Relaxed structures: Nb2VO6

One point defect at a time was put into Nb2VO6: O vacancy (site 1 of 2); O vacancy (site 2 of 2); Nb vacancy. The perfect cell has 36 atoms. Its lattice was held, and the atoms relaxed.

A neutral O vacancy (site 1 of 2) in Nb2VO6 (P42/mnm), 36-atom cell, spin-polarized, not the ground state, relaxed in r2SCAN:
{"group": "Imm2", "cell": {"a": 6.743, "b": 18.124, "c": 6.743}, "sites": [["Nb", "4d", 0, 0.0839, 0.5016], ["Nb", "4d", 0, 0.1643, 0.0048], ["Nb", "4d", 0, 0.3347, 0.9988], ["Nb", "4d", 0, 0.415, 0.5002], ["O", "2a", 0, 0, 0.7008], ["O", "2b", 0, 0.5, 0.3073], ["O", "2b", 0, 0.5, 0.6902], ["O", "4d", 0, 0.1626, 0.7093], ["O", "4d", 0, 0.1653, 0.2984], ["O", "4d", 0, 0.3352, 0.7001], ["O", "4d", 0, 0.3365, 0.2967], ["O", "8e", 0.1913, 0.2509, 0.9999], ["O", "8e", 0.2024, 0.0849, 0.0057], ["O", "8e", 0.2048, 0.4155, 0.9899], ["V", "2a", 0, 0, 0.9985], ["V", "2b", 0, 0.5, 0.9977], ["V", "4d", 0, 0.2482, 0.5024]]}

A neutral O vacancy (site 1 of 2) in Nb2VO6 (P42/mnm), 36-atom cell, spin-polarized, not the ground state, relaxed in PBEsol:
{"group": "Imm2", "cell": {"a": 6.719, "b": 17.735, "c": 6.719}, "sites": [["Nb", "4d", 0, 0.0843, 0.499], ["Nb", "4d", 0, 0.1654, 0.0033], ["Nb", "4d", 0, 0.3342, 0.0003], ["Nb", "4d", 0, 0.4154, 0.5013], ["O", "2a", 0, 0, 0.7056], ["O", "2b", 0, 0.5, 0.2991], ["O", "2b", 0, 0.5, 0.6994], ["O", "4d", 0, 0.1652, 0.7078], ["O", "4d", 0, 0.1688, 0.2983], ["O", "4d", 0, 0.332, 0.7009], ["O", "4d", 0, 0.333, 0.298], ["O", "8e", 0.2017, 0.2507, 0.0003], ["O", "8e", 0.2017, 0.081, 0.0072], ["O", "8e", 0.2043, 0.419, 0.9891], ["V", "2a", 0, 0, 0.989], ["V", "2b", 0, 0.5, 0.9984], ["V", "4d", 0, 0.2486, 0.5023]]}

A neutral O vacancy (site 2 of 2) in Nb2VO6 (P42/mnm), 36-atom cell, spin-polarized, not the ground state, relaxed in r2SCAN:
35
Lattice="4.768 4.768 0 4.768 -4.768 0 -4.768 0 -9.0621" pbc="T T T"
O -1.409 -1.409 -8.982
V 0.002 0.002 -8.993
O 1.423 1.423 -8.937
Nb 2.38 -2.388 -7.903
Nb 2.406 2.406 -7.553
O 0.964 -1.079 -7.48
O -1.079 0.964 -7.48
O 3.898 0.989 -7.446
O 0.989 3.898 -7.446
O 1.41 1.41 -6.077
O 3.204 -1.564 -6.029
O -1.424 -1.424 -6.033
Nb 4.494 -0.274 -6.04
Nb -0.008 -0.008 -5.975
O 0.989 -1.048 -4.577
O 5.695 -0.885 -4.599
O 3.883 0.927 -4.599
O -1.048 0.989 -4.577
V 2.382 2.382 -4.547
V 2.497 -2.271 -4.275
Nb -0.005 -0.005 -3.07
O 1.416 1.416 -3.088
O 6.202 1.434 -3.066
O 3.362 3.362 -3.089
O 3.424 -1.344 -2.969
Nb 4.852 0.084 -2.911
O 3.784 -3.783 -1.556
O 0.985 -0.984 -1.556
O 5.763 -0.93 -1.523
O 3.838 0.995 -1.523
Nb 2.396 2.396 -1.489
Nb 2.392 -2.376 -1.438
O 1.346 1.346 -0.15
O 3.446 3.446 -0.075
V 0.014 0.014 -0.04

A neutral O vacancy (site 2 of 2) in Nb2VO6 (P42/mnm), 36-atom cell, spin-polarized, not the ground state, relaxed in PBEsol:
35
Lattice="4.7507 4.7507 0 4.7507 -4.7507 0 -4.7507 0 -8.8674" pbc="T T T"
O -1.394 -1.394 -8.828
V 0 0 -8.806
O 1.397 1.397 -8.766
Nb 2.376 -2.375 -7.711
Nb 2.398 2.398 -7.401
O 0.95 -1.058 -7.339
O -1.058 0.95 -7.339
O 3.889 0.99 -7.321
O 0.99 3.889 -7.321
O 3.174 -1.576 -5.875
O -1.419 -1.419 -5.875
Nb 4.477 -0.273 -5.911
O 1.416 1.416 -5.916
Nb -0.009 -0.009 -5.837
O 1.038 -1.081 -4.485
O 5.685 -0.9 -4.494
O 3.851 0.934 -4.494
O -1.081 1.038 -4.485
V 2.371 2.372 -4.437
V 2.494 -2.257 -4.13
O 6.176 1.425 -3.085
O 3.35 3.35 -3.075
Nb -0.005 -0.005 -3.02
O 1.402 1.402 -3.049
O 3.431 -1.319 -2.908
Nb 4.84 0.089 -2.821
O 3.776 -3.781 -1.479
Nb 2.372 -2.379 -1.477
O 0.97 -0.975 -1.479
Nb 2.382 2.382 -1.518
O 5.754 -0.936 -1.41
O 3.814 1.003 -1.41
V 0.012 0.012 -0.075
O 1.343 1.343 -0.111
O 3.432 3.432 -0.028

A neutral Nb vacancy in Nb2VO6 (P42/mnm), 36-atom cell, spin-polarized, not the ground state, relaxed in r2SCAN:
35
Lattice="4.768 4.768 0 4.768 -4.768 0 -4.768 0 -9.0621" pbc="T T T"
V 4.768 0 -8.857
O 3.738 1.03 -7.836
O 1.03 3.738 -7.836
O 0.931 -0.931 -7.536
O -0.931 0.931 -7.536
Nb 2.384 2.384 -7.49
Nb 2.384 -2.384 -7.346
O -1.441 -1.441 -6.06
Nb 0 0 -6.066
O 1.441 1.441 -6.06
O 1.502 -3.266 -6.007
O 3.266 -1.502 -6.007
V 2.384 -2.384 -4.554
O 0.904 -0.904 -4.538
O -0.904 0.904 -4.538
V 2.384 2.384 -4.459
O 5.816 -1.048 -4.345
O 3.72 1.048 -4.345
Nb 4.768 0 -3.241
O 3.314 -1.454 -3.013
Nb 0 0 -2.951
O 1.421 1.421 -2.978
O 6.222 1.454 -3.013
O 3.347 3.347 -2.978
O 3.831 -3.831 -1.524
Nb 2.384 -2.384 -1.514
O 5.72 -0.952 -1.539
O 0.937 -0.937 -1.524
O 3.816 0.952 -1.539
Nb 2.384 2.384 -1.42
O 3.327 -1.441 -0.089
V 4.768 0 -0.075
O 6.209 1.441 -0.089
O 1.443 1.443 -0.012
O 3.325 3.325 -0.012

A neutral Nb vacancy in Nb2VO6 (P42/mnm), 36-atom cell, spin-polarized, not the ground state, relaxed in PBEsol:
35
Lattice="4.7507 4.7507 0 4.7507 -4.7507 0 -4.7507 0 -8.8674" pbc="T T T"
V 4.751 0 -8.643
O 3.749 1.002 -7.618
O 1.002 3.749 -7.618
O 0.944 -0.944 -7.437
O -0.944 0.944 -7.437
Nb 2.375 2.375 -7.343
Nb 2.375 -2.375 -7.213
Nb 0 0 -5.956
O -1.421 -1.421 -5.894
O 1.421 1.421 -5.894
O 1.494 -3.257 -5.841
O 3.257 -1.494 -5.841
V 2.375 -2.375 -4.45
O 0.932 -0.932 -4.44
O -0.932 0.932 -4.44
V 2.375 2.375 -4.413
O 5.806 -1.055 -4.276
O 3.696 1.055 -4.276
Nb 4.751 0 -3.189
O 3.308 -1.443 -2.966
O 6.193 1.443 -2.966
Nb 0 0 -2.885
O 1.416 1.416 -2.947
O 3.335 3.335 -2.947
O 3.815 -3.815 -1.466
Nb 2.375 -2.375 -1.483
O 0.936 -0.936 -1.466
O 5.687 -0.937 -1.479
O 3.814 0.937 -1.479
Nb 2.375 2.375 -1.431
O 3.335 -1.415 -0.052
V 4.751 0 -0.062
O 6.166 1.415 -0.052
O 1.42 1.42 -0.021
O 3.331 3.331 -0.021
